Relaxed structures: F-43m CuCl(110) on R-3c LaAlO3(11-20)

2 cells of CuCl(110) on 1 of LaAlO3(11-20), with [001] along [1-10-1]; the film is strained by +0.4% and +0.1% in the plane and −0.2% along its normal. The learned potential PET-MAD placed the film on the substrate, for up to three pairs of terminations. DFT then relaxed up to 6 Å on each side of the interface, with the rest of the substrate held and the rest of the film rigid, and the same atoms of each slab alone.

The interface (14 Al, 24 Cl, 24 Cu, 14 La and 42 O atoms), relaxed in r2SCAN+rVV10:
118
Lattice="5.3394 0 0 -0.0204 7.5582 0 0 0 53.76" pbc="T T F"
O 1.657 0.021 6.658
O 1.631 3.772 6.703
O 5.159 5.679 7.505
La 2.603 1.896 7.646
La 2.596 5.682 7.627
O 5.227 1.883 7.672
Al 0.139 3.81 7.772
Al 0.149 7.535 7.75
O 3.912 3.824 8.855
O 3.961 7.517 8.933
O 1.189 3.871 9.243
O 1.243 7.45 9.175
O 2.647 1.891 10.246
Al 2.665 0.006 10.37
La 5.32 1.877 10.373
Al 2.667 3.773 10.369
La 5.282 5.689 10.398
O 2.71 5.666 10.489
O 4.091 3.672 11.613
O 1.333 0.093 11.723
O 3.996 0.099 11.717
O 1.436 3.693 11.833
O -0.015 5.669 12.897
Al 0 0 13.048
La 2.665 1.89 13.048
Al -0.01 3.779 13.048
La 2.654 5.669 13.048
O -0.005 1.89 13.198
O 3.919 3.885 14.31
O 1.39 7.452 14.31
O 1.249 3.885 14.46
O 4.06 7.452 14.46
O 2.665 1.89 15.572
Al 2.67 0 15.722
La -0.005 1.89 15.722
Al 2.659 3.779 15.722
La -0.015 5.669 15.722
O 2.654 5.669 15.873
O 1.26 0.106 16.985
O 4.07 3.673 16.985
O 3.929 0.106 17.135
O 1.4 3.673 17.135
O -0.015 5.669 18.247
Al 0 0 18.397
La 2.665 1.89 18.397
Al -0.01 3.779 18.397
La 2.654 5.669 18.397
O -0.005 1.89 18.548
O 1.426 7.458 19.62
O 1.322 3.884 19.731
O 3.991 3.873 19.748
O 4.088 7.466 19.854
O 2.693 1.889 20.96
La 5.303 1.909 21.07
Al 2.642 3.784 21.086
La -0.01 5.66 21.056
Al 2.645 7.554 21.087
O 2.669 5.671 21.218
O 1.187 0.078 22.212
O 1.25 3.718 22.292
O 3.837 0.06 22.637
O 3.894 3.704 22.566
Al 0.075 0.017 23.634
O 5.222 5.668 23.619
Al 0.08 3.76 23.656
O 5.255 1.891 23.765
La 2.647 5.641 23.811
La 2.637 1.876 23.901
O 1.474 3.771 24.832
O 1.465 7.475 24.781
Cl 4.12 4.082 26.123
Cl 4.118 0.272 26.165
Cu 1.145 6.904 26.519
Cu 1.152 3.158 26.551
Cu 2.654 1.13 27.537
Cu 2.668 4.935 27.519
Cl 1.028 2.251 28.475
Cl 1.029 6.036 28.466
Cl 3.616 0.439 29.923
Cl 3.602 4.22 29.915
Cu 4.743 2.335 30.346
Cu 4.737 6.108 30.341
Cu 2.405 0.487 31.898
Cl 1.065 2.376 31.898
Cu 2.395 4.266 31.898
Cl 1.055 6.155 31.898
Cl 3.74 0.487 33.778
Cu 5.07 2.376 33.778
Cl 3.73 4.266 33.778
Cu 5.06 6.155 33.778
Cu 2.405 0.487 35.658
Cl 1.065 2.376 35.658
Cu 2.395 4.266 35.658
Cl 1.055 6.155 35.658
Cl 3.74 0.487 37.537
Cu 5.07 2.376 37.537
Cl 3.73 4.266 37.537
Cu 5.06 6.155 37.537
Cu 2.405 0.487 39.417
Cl 1.065 2.376 39.417
Cu 2.395 4.266 39.417
Cl 1.055 6.155 39.417
Cl 3.74 0.487 41.296
Cu 5.07 2.376 41.296
Cl 3.73 4.266 41.296
Cu 5.06 6.155 41.296
Cl 1.277 2.373 42.985
Cl 1.267 6.152 42.985
Cu 2.527 0.499 43.531
Cu 2.517 4.278 43.531
Cl 4.223 0.446 45.006
Cl 4.213 4.225 45.006
Cu 0.562 2.323 45.113
Cu 0.552 6.102 45.113
Cu 2.187 0.456 46.066
Cu 2.177 4.235 46.066
Cl 1.443 2.343 47.141
Cl 1.433 6.122 47.141

The strained slab of F-43m CuCl(110) alone (24 Cl and 24 Cu atoms), relaxed in r2SCAN+rVV10:
48
Lattice="5.3394 0 0 -0.0204 7.5582 0 0 0 34.56" pbc="T T F"
Cl 4.191 0.534 6.732
Cl 4.186 4.315 6.737
Cu 4.933 2.426 7.796
Cu 4.922 6.21 7.8
Cu 3.321 0.545 8.765
Cu 3.31 4.325 8.766
Cl 1.621 2.421 8.869
Cl 1.61 6.199 8.871
Cu 5.257 2.405 10.337
Cu 5.246 6.185 10.341
Cl 4.023 0.516 10.895
Cl 4.013 4.294 10.895
Cu 2.475 0.514 12.585
Cl 1.135 2.404 12.585
Cu 2.465 4.293 12.585
Cl 1.125 6.183 12.585
Cl 3.81 0.514 14.465
Cu 5.14 2.404 14.465
Cl 3.8 4.293 14.465
Cu 5.13 6.183 14.465
Cu 2.475 0.514 16.345
Cl 1.135 2.404 16.345
Cu 2.465 4.293 16.345
Cl 1.125 6.183 16.345
Cl 3.81 0.514 18.224
Cu 5.14 2.404 18.224
Cl 3.8 4.293 18.224
Cu 5.13 6.183 18.224
Cu 2.475 0.514 20.104
Cl 1.135 2.404 20.104
Cu 2.465 4.293 20.104
Cl 1.125 6.183 20.104
Cl 3.81 0.514 21.983
Cu 5.14 2.404 21.983
Cl 3.8 4.293 21.983
Cu 5.13 6.183 21.983
Cl 1.347 2.401 23.672
Cl 1.337 6.18 23.672
Cu 2.597 0.526 24.218
Cu 2.587 4.305 24.218
Cl 4.293 0.474 25.694
Cl 4.283 4.253 25.694
Cu 0.632 2.351 25.8
Cu 0.622 6.13 25.8
Cu 2.257 0.484 26.753
Cu 2.247 4.263 26.753
Cl 1.513 2.371 27.828
Cl 1.503 6.15 27.828

The interface (14 Al, 24 Cl, 24 Cu, 14 La and 42 O atoms), relaxed in r2SCAN+rVV10:
118
Lattice="5.3394 0 0 -0.0204 7.5582 0 0 0 56" pbc="T T F"
O 3.661 0.018 7.57
O 1.663 3.761 7.566
La 2.662 1.891 8.534
O -0.013 5.671 8.473
La 2.653 5.672 8.493
O -0.005 1.888 8.598
Al 0.2 3.797 8.659
Al 5.107 7.542 8.661
O 3.891 3.825 9.67
O 1.415 7.513 9.679
O 1.177 3.83 10.169
O 4.129 7.504 10.17
O 2.667 1.89 11.153
Al 2.667 0.007 11.257
La -0.005 1.89 11.26
Al 2.662 3.771 11.256
La -0.015 5.671 11.28
O 2.654 5.668 11.348
O 1.22 0.08 12.473
O 4.11 3.7 12.471
O 3.873 0.086 12.739
O 1.455 3.691 12.739
O -0.015 5.669 13.784
Al 0 0 13.934
La 2.665 1.89 13.934
Al -0.01 3.779 13.934
La 2.654 5.669 13.934
O -0.005 1.89 14.085
O 3.919 3.885 15.197
O 1.39 7.452 15.197
O 1.249 3.885 15.347
O 4.06 7.452 15.347
O 2.665 1.89 16.459
Al 2.67 0 16.609
La -0.005 1.89 16.609
Al 2.659 3.779 16.609
La -0.015 5.669 16.609
O 2.654 5.669 16.76
O 1.26 0.106 17.871
O 4.07 3.673 17.871
O 3.929 0.106 18.022
O 1.4 3.673 18.022
O -0.015 5.669 19.133
Al 0 0 19.284
La 2.665 1.89 19.284
Al -0.01 3.779 19.284
La 2.654 5.669 19.284
O -0.005 1.89 19.434
O 3.853 3.866 20.471
O 1.443 7.47 20.49
O 1.202 3.856 20.767
O 4.105 7.481 20.772
La 0.004 1.886 21.942
O 2.664 1.885 21.883
Al 2.669 3.786 21.974
La -0.01 5.667 21.959
Al 2.638 7.549 21.979
O 2.659 5.671 22.085
O 4.173 3.726 23.025
O 1.181 0.046 23.082
O 3.849 0.043 23.61
O 1.482 3.735 23.581
Al 0.14 0.015 24.544
Al 5.161 3.761 24.513
O -0.008 5.656 24.56
O 0.007 1.899 24.675
La 2.653 5.669 24.744
La 2.664 1.887 24.803
O 3.725 3.798 25.611
O 1.491 7.531 25.716
Cl 3.581 6.047 27.632
Cu 1.262 7.554 27.559
Cl 3.517 1.597 27.689
Cu 3.679 3.821 27.738
Cl 1.177 3.834 29.039
Cu 4.918 2.303 29.466
Cu 4.9 5.349 29.471
Cl 0.737 0.05 29.618
Cu 3.046 3.816 30.332
Cu 2.316 0.035 31.27
Cl 3.668 1.893 31.374
Cl 3.655 5.745 31.374
Cl 1.08 0.039 33.205
Cu 5.079 1.929 33.205
Cl 1.069 3.818 33.205
Cu 5.069 5.708 33.205
Cu 2.414 0.039 35.084
Cl 3.744 1.929 35.084
Cu 2.404 3.818 35.084
Cl 3.734 5.708 35.084
Cl 1.08 0.039 36.964
Cu 5.079 1.929 36.964
Cl 1.069 3.818 36.964
Cu 5.069 5.708 36.964
Cu 2.414 0.039 38.843
Cl 3.744 1.929 38.843
Cu 2.404 3.818 38.843
Cl 3.734 5.708 38.843
Cl 1.08 0.039 40.723
Cu 5.079 1.929 40.723
Cl 1.069 3.818 40.723
Cu 5.069 5.708 40.723
Cu 2.414 0.039 42.603
Cl 3.744 1.929 42.603
Cu 2.404 3.818 42.603
Cl 3.734 5.708 42.603
Cl 0.868 0.042 44.292
Cl 0.857 3.821 44.292
Cu 4.957 1.917 44.837
Cu 4.947 5.696 44.837
Cl 3.262 1.969 46.313
Cl 3.251 5.748 46.313
Cu 1.583 0.092 46.419
Cu 1.573 3.871 46.419
Cu 5.297 1.959 47.373
Cu 5.287 5.738 47.373
Cl 0.702 0.072 48.447
Cl 0.692 3.851 48.447

The interface (14 Al, 24 Cl, 24 Cu, 14 La and 42 O atoms), relaxed in r2SCAN+rVV10:
118
Lattice="5.3394 0 0 -0.0204 7.5582 0 0 0 56" pbc="T T F"
O 1.689 0.021 7.593
O 3.636 3.759 7.595
O -0.015 5.668 8.488
La 2.654 5.67 8.534
O -0.003 1.89 8.621
La 2.665 1.893 8.579
Al 5.11 3.799 8.683
Al 0.199 7.539 8.682
O 1.404 3.832 9.748
O 3.905 7.505 9.743
O 4.12 3.844 10.172
O 1.188 7.489 10.171
O 2.665 1.889 11.18
Al 2.655 0.007 11.297
La 5.334 1.892 11.302
Al 2.674 3.772 11.298
La 5.323 5.67 11.316
O 2.656 5.67 11.403
O 4.045 0.082 12.591
O 1.286 3.697 12.593
O 1.388 0.105 12.701
O 3.943 3.671 12.7
O -0.015 5.669 13.825
Al 0 0 13.975
La 2.665 1.89 13.975
Al -0.01 3.779 13.975
La 2.654 5.669 13.975
O -0.005 1.89 14.126
O 3.919 3.885 15.238
O 1.39 7.452 15.238
O 1.249 3.885 15.388
O 4.06 7.452 15.388
O 2.665 1.89 16.5
Al 2.67 0 16.65
La -0.005 1.89 16.65
Al 2.659 3.779 16.65
La -0.015 5.669 16.65
O 2.654 5.669 16.801
O 1.26 0.106 17.912
O 4.07 3.673 17.912
O 3.929 0.106 18.063
O 1.4 3.673 18.063
O -0.015 5.669 19.174
Al 0 0 19.325
La 2.665 1.89 19.325
Al -0.01 3.779 19.325
La 2.654 5.669 19.325
O -0.005 1.89 19.475
O 1.395 3.89 20.586
O 3.94 7.448 20.617
O 4.048 3.862 20.736
O 1.271 7.476 20.736
O 2.668 1.883 21.901
La 5.326 1.885 21.986
Al 2.633 3.785 22.017
La 5.322 5.664 21.995
Al 2.681 7.549 22.023
O 2.649 5.672 22.151
O 1.153 3.707 23.085
O 4.135 0.062 23.172
O 1.476 0.059 23.636
O 3.851 3.724 23.596
Al 5.204 0.02 24.599
Al 0.166 3.759 24.556
O 5.32 5.653 24.599
O 5.32 1.906 24.744
La 2.668 5.677 24.79
La 2.677 1.884 24.88
O 1.625 3.806 25.632
O 3.837 7.521 25.807
Cl 1.453 6.07 27.65
Cu 4.204 7.527 27.618
Cl 1.536 1.611 27.72
Cu 1.548 3.841 27.751
Cu 3.036 5.406 29.111
Cu 3.072 2.356 29.178
Cl 4.669 3.896 29.351
Cl 4.298 0.12 29.732
Cu 0.692 0.08 31.267
Cl 1.918 2.01 31.291
Cu 0.606 3.882 31.281
Cl 1.932 5.742 31.264
Cl 4.612 0.095 33.155
Cu 3.272 1.985 33.155
Cl 4.602 3.874 33.155
Cu 3.262 5.764 33.155
Cu 0.608 0.095 35.035
Cl 1.938 1.985 35.035
Cu 0.598 3.874 35.035
Cl 1.927 5.764 35.035
Cl 4.612 0.095 36.915
Cu 3.272 1.985 36.915
Cl 4.602 3.874 36.915
Cu 3.262 5.764 36.915
Cu 0.608 0.095 38.794
Cl 1.938 1.985 38.794
Cu 0.598 3.874 38.794
Cl 1.927 5.764 38.794
Cl 4.612 0.095 40.674
Cu 3.272 1.985 40.674
Cl 4.602 3.874 40.674
Cu 3.262 5.764 40.674
Cu 0.608 0.095 42.553
Cl 1.938 1.985 42.553
Cu 0.598 3.874 42.553
Cl 1.927 5.764 42.553
Cl 4.4 0.098 44.242
Cl 4.39 3.877 44.242
Cu 3.151 1.973 44.788
Cu 3.14 5.752 44.788
Cl 1.455 2.025 46.263
Cl 1.445 5.804 46.263
Cu 5.116 0.148 46.37
Cu 5.105 3.927 46.37
Cu 3.491 2.015 47.323
Cu 3.481 5.794 47.323
Cl 4.235 0.128 48.398
Cl 4.225 3.907 48.398
